Relaxed crystal structures

BaSrZr2O6 (I4mm), relaxed in r2SCAN:
{"group": "I4mm", "cell": {"a": 5.906, "c": 8.368}, "sites": [["Ba", "2a", 0, 0, 0], ["Sr", "2a", 0, 0, 0.4871], ["Zr", "4b", 0, 0.5, 0.2515], ["O", "4b", 0, 0.5, 0.005], ["O", "8c", 0.2476, 0.2476, 0.2592]]}

BaCaZr2O6 (I4mm), relaxed in r2SCAN:
{"group": "I4mm", "cell": {"a": 5.865, "c": 8.481}, "sites": [["Ba", "2a", 0, 0, 0], ["Ca", "2a", 0, 0, 0.442], ["Zr", "4b", 0, 0.5, 0.2542], ["O", "4b", 0, 0.5, 0.0173], ["O", "8c", 0.2405, 0.2405, 0.2808]]}

BaCaHf2O6 (I4mm), relaxed in r2SCAN:
{"group": "I4mm", "cell": {"a": 5.835, "c": 8.374}, "sites": [["Ba", "2a", 0, 0, 0], ["Ca", "2a", 0, 0, 0.4448], ["Hf", "4b", 0, 0.5, 0.2538], ["O", "4b", 0, 0.5, 0.0134], ["O", "8c", 0.2411, 0.2411, 0.2752]]}

BaSrZr2O6 (Imm2), relaxed in r2SCAN:
{"group": "Imm2", "cell": {"a": 5.89, "b": 8.286, "c": 5.902}, "sites": [["Ba", "2a", 0, 0, 0], ["Sr", "2b", 0, 0.5, 0.011], ["Zr", "4d", 0, 0.2503, 0.5017], ["O", "2a", 0, 0, 0.4526], ["O", "2b", 0, 0.5, 0.5725], ["O", "8e", 0.2421, 0.2821, 0.2419]]}
